Relaxed structures from a DFT study of these cases:
- the reaction Ni* + F* + Hhfac(g) → Ni(hfac)* + HF(g) at a top Ni atom (originally bonded to 5 F) on NiF2(110)
- the reaction Ni(hfac)* + F* → Ni vacancy + NiF(hfac)(g) at a top Ni atom (originally bonded to 5 F) on NiF2(110)
- the reaction Ni* + 2 F* → Ni vacancy + NiF2(g) at a top Ni atom (originally bonded to 5 F) on NiF2(110)
- the reaction Ni* + 2 F* + Hhfac(g) → Ni vacancy + NiF(hfac)(g) + HF(g) at a top Ni atom (originally bonded to 5 F) on NiF2(110)
- the vacancy left by removing a top Ni atom (originally bonded to 5 F) and 2 F on NiF2(110)
- the etch reaction NiF2(s) + Hhfac(g) → NiF(hfac)(g) + HF(g) of bulk NiF2 (P42/mnm)
- a top Ni atom (originally bonded to 5 F) carrying 1 hfac (the surface has 1 F fewer) on NiF2(110)

They can include metastable forms and reference structures, such as a clean host or a free molecule. Learned potentials proposed many of the starting structures, and made any amorphous part.

A slab (C5F77HNi36O2), relaxed in r2SCAN+rVV10 with the first 30 atoms held:
121
Lattice="11.2599 0 0 -3.6543 10.6504 0 0 0 30" pbc="T T F"
F 0.008 0.012 6.001
F 8.783 1.787 6
F 6.296 3.562 6.001
F 3.811 5.337 6.001
F 1.325 7.111 6
F -1.161 8.887 6.001
F 2.423 0.765 7.205
Ni 10.013 0.883 7.187
F 6.344 1 7.158
F -0.063 2.54 7.206
Ni 7.528 2.658 7.186
F 3.859 2.776 7.16
F 8.711 4.315 7.204
Ni 5.042 4.434 7.188
F 1.372 4.551 7.16
F 6.225 6.09 7.204
Ni 2.556 6.208 7.188
F -1.113 6.326 7.159
F 3.739 7.865 7.205
Ni 0.071 7.983 7.187
F 7.661 8.101 7.16
F 1.253 9.64 7.204
Ni -2.415 9.759 7.188
F 5.175 9.876 7.16
Ni 4.384 0.884 7.308
Ni 1.899 2.659 7.31
Ni -0.588 4.435 7.309
Ni 8.187 6.209 7.308
Ni 5.702 7.985 7.309
Ni 3.214 9.76 7.309
F -1.183 8.851 8.542
F 8.759 1.756 8.557
F 6.275 3.531 8.556
F 3.785 5.307 8.552
F 1.301 7.08 8.554
F 7.59 10.629 8.552
F 4.41 0.904 9.247
F 1.915 2.696 9.248
F 5.715 8.012 9.247
F -0.57 4.469 9.255
F 8.216 6.235 9.251
F 3.231 9.785 9.251
Ni 0.004 0.012 10.529
Ni 5.64 0.01 10.545
F 2.006 0.187 10.48
Ni 3.152 1.783 10.522
Ni 8.78 1.786 10.539
F -0.48 1.956 10.505
Ni 0.657 3.561 10.55
Ni 6.296 3.559 10.536
F 8.292 3.732 10.517
Ni 3.812 5.333 10.523
F 5.809 5.506 10.5
Ni 1.326 7.108 10.525
Ni 6.956 7.107 10.53
F 3.325 7.285 10.511
F 8.095 8.714 10.547
Ni -1.166 8.889 10.504
Ni 4.466 8.89 10.54
F 0.84 9.059 10.513
F 6.778 1.611 10.561
F 4.294 3.384 10.553
F 1.81 5.162 10.569
Ni -1.821 5.33 10.567
F -0.674 6.939 10.578
F 5.61 10.485 10.557
F 4.381 0.889 11.826
F 1.903 2.63 11.81
F -0.599 4.4 11.844
F 8.156 6.206 11.83
F 5.707 7.99 11.814
F 3.226 9.776 11.843
F 0.02 0.049 12.513
F 8.791 1.796 12.521
F 6.305 3.573 12.521
F 3.863 5.362 12.503
F 1.38 7.157 12.516
F -1.155 8.976 12.471
Ni 1.922 2.691 13.746
F 1.465 4.593 13.707
F -1.091 6.421 13.666
Ni 4.407 0.919 13.764
Ni -0.548 4.487 13.825
Ni 2.618 6.215 13.833
Ni 8.209 6.237 13.79
F 3.769 7.867 13.845
Ni 0.058 8.04 13.752
Ni 5.731 8.015 13.751
F 7.681 8.152 13.837
Ni 3.231 9.77 13.794
F 2.448 0.794 13.936
Ni 10.036 0.926 13.892
F 6.363 1.019 13.912
F -0.019 2.561 13.904
Ni 7.558 2.691 13.89
F 3.888 2.809 13.878
F 8.724 4.343 13.868
Ni 5.08 4.46 13.887
F 6.233 6.126 13.918
F 1.253 9.661 13.867
Ni -2.411 9.803 13.865
F 5.193 9.901 13.901
F -1.159 8.85 15.019
F 0.008 0.005 15.077
F 8.784 1.789 15.085
F 6.302 3.567 15.085
F 3.805 5.344 15.072
O 1.314 7.149 15.095
O -0.29 4.904 15.74
F 8.33 6.308 16.004
F 2.873 8.95 16.201
C 1.041 7.416 16.317
C -0.696 5.741 16.556
F 0.959 9.742 16.833
C 1.743 8.659 16.9
F 8.655 4.379 16.97
C 9.081 5.62 16.966
C 0.059 6.82 17.076
H -0.246 7.29 18.001
F 8.799 6.201 18.125
F 2.096 8.48 18.172

A slab (C5F77HNi36O2), relaxed in r2SCAN+rVV10 with the first 30 atoms held:
121
Lattice="11.2599 0 0 -3.6543 10.6504 0 0 0 30" pbc="T T F"
F 0.008 0.012 6.001
F 8.783 1.787 6
F 6.296 3.562 6.001
F 3.811 5.337 6.001
F 1.325 7.111 6
F -1.161 8.887 6.001
F 2.423 0.765 7.205
Ni 10.013 0.883 7.187
F 6.344 1 7.158
F -0.063 2.54 7.206
Ni 7.528 2.658 7.186
F 3.859 2.776 7.16
F 8.711 4.315 7.204
Ni 5.042 4.434 7.188
F 1.372 4.551 7.16
F 6.225 6.09 7.204
Ni 2.556 6.208 7.188
F -1.113 6.326 7.159
F 3.739 7.865 7.205
Ni 0.071 7.983 7.187
F 7.661 8.101 7.16
F 1.253 9.64 7.204
Ni -2.415 9.759 7.188
F 5.175 9.876 7.16
Ni 4.384 0.884 7.308
Ni 1.899 2.659 7.31
Ni -0.588 4.435 7.309
Ni 8.187 6.209 7.308
Ni 5.702 7.985 7.309
Ni 3.214 9.76 7.309
F 3.784 5.307 8.548
F -1.18 8.852 8.546
F 8.76 1.756 8.558
F 6.275 3.53 8.555
F 1.303 7.08 8.554
F 7.59 10.631 8.554
F 4.41 0.904 9.246
F 1.909 2.698 9.249
F 8.222 6.229 9.248
F 5.711 8.015 9.245
F -0.564 4.466 9.257
F 3.232 9.784 9.252
Ni 0.004 0.012 10.532
Ni 5.64 0.011 10.543
F 2.005 0.184 10.486
Ni 3.151 1.783 10.52
Ni 8.78 1.785 10.542
F -0.481 1.958 10.514
F 4.296 3.384 10.55
Ni 6.298 3.559 10.535
F 8.295 3.731 10.516
Ni 3.814 5.332 10.516
F 5.811 5.509 10.49
Ni 1.323 7.109 10.524
Ni 6.955 7.109 10.516
F 3.324 7.285 10.514
F 8.095 8.712 10.545
Ni -1.165 8.889 10.511
Ni 4.465 8.89 10.542
F 0.841 9.06 10.513
F 6.778 1.61 10.561
Ni 0.653 3.564 10.564
F 1.811 5.163 10.575
Ni -1.812 5.325 10.563
F -0.676 6.94 10.572
F 5.61 10.485 10.559
F 4.382 0.888 11.824
F 1.905 2.629 11.809
F 8.16 6.205 11.81
F 5.713 7.987 11.811
F 3.225 9.777 11.841
F -0.599 4.42 11.868
F 0.018 0.036 12.514
F 8.789 1.799 12.523
F 6.313 3.581 12.52
F 3.872 5.359 12.491
F 1.35 7.154 12.511
F -1.159 8.96 12.485
Ni 1.916 2.669 13.744
F 1.475 4.574 13.717
Ni 8.201 6.228 13.746
F -1.114 6.421 13.731
Ni 5.723 8.006 13.747
Ni 4.407 0.912 13.764
Ni 2.606 6.206 13.795
F 3.758 7.855 13.8
Ni 0.045 8.042 13.792
Ni 3.228 9.764 13.794
F 2.449 0.78 13.931
Ni 10.033 0.923 13.892
F 6.364 1.015 13.905
F -0.023 2.557 13.883
Ni 7.558 2.692 13.896
F 3.883 2.804 13.872
F 8.725 4.356 13.91
Ni -0.526 4.506 13.872
Ni 5.072 4.453 13.885
F 6.238 6.115 13.925
F 7.678 8.131 13.86
F 1.254 9.655 13.873
Ni -2.416 9.795 13.878
F 5.188 9.89 13.9
F -1.172 8.856 15.046
F 0 0.005 15.079
F 8.777 1.779 15.082
F 6.288 3.555 15.083
F 3.79 5.355 15.057
O 1.251 7.047 15.063
O -0.336 4.625 15.833
F 2.954 8.844 16.124
C 1.287 7.136 16.343
F 0.993 9.435 16.829
C 0.074 5.045 16.921
C 1.889 8.446 16.887
C 0.81 6.219 17.243
F -0.22 2.87 17.806
C -0.36 4.156 18.115
F 2.326 8.341 18.136
H 0.983 6.406 18.291
F 9.609 4.393 18.389
F 0.349 4.401 19.227

A molecule (C5F7HNiO2, net moment 2 μB), relaxed in r2SCAN+rVV10:
16
C5F7HNiO2
Ni 0.685 2.274 -1.019
F 0.284 3.77 -1.799
O 0.569 0.547 -1.749
C 0.181 -0.47 -1.105
C 0.13 -1.741 -1.964
F -0.736 -1.575 -2.969
F 1.336 -1.988 -2.486
F -0.249 -2.814 -1.26
C -0.169 -0.536 0.241
C -0.064 0.579 1.067
C -0.375 0.444 2.564
F -0.764 -0.794 2.891
F 0.713 0.743 3.283
F -1.35 1.291 2.906
O 0.289 1.749 0.739
H -0.483 -1.478 0.66

A molecule (C5F7HNiO2), relaxed in r2SCAN+rVV10:
16
C5F7HNiO2
Ni -0.851 -0.287 2.308
F -1.825 0.347 3.573
O 0.238 -1.331 1.365
C 0.618 -1.091 0.18
C 1.558 -2.155 -0.388
F 0.96 -3.35 -0.381
F 2.664 -2.237 0.36
F 1.921 -1.875 -1.643
C 0.252 0.013 -0.58
C -0.6 0.968 -0.046
C -1.01 2.189 -0.88
F -2.335 2.206 -1.048
F -0.435 2.173 -2.088
F -0.648 3.313 -0.259
O -1.132 0.988 1.109
H 0.628 0.128 -1.583

A molecule (C5F7HNiO2), relaxed in r2SCAN+rVV10:
16
C5F7HNiO2
Ni 2.176 -0.783 -0.888
F 2.998 -1.883 -1.92
O 0.519 -1.32 -1.215
C -0.494 -0.79 -0.657
C -1.802 -1.452 -1.108
F -1.924 -1.38 -2.435
F -1.809 -2.74 -0.753
F -2.868 -0.86 -0.556
C -0.52 0.25 0.26
C 0.67 0.84 0.671
C 0.665 1.986 1.683
F 1.348 1.634 2.778
F -0.577 2.315 2.052
F 1.248 3.068 1.158
O 1.831 0.514 0.28
H -1.46 0.6 0.65
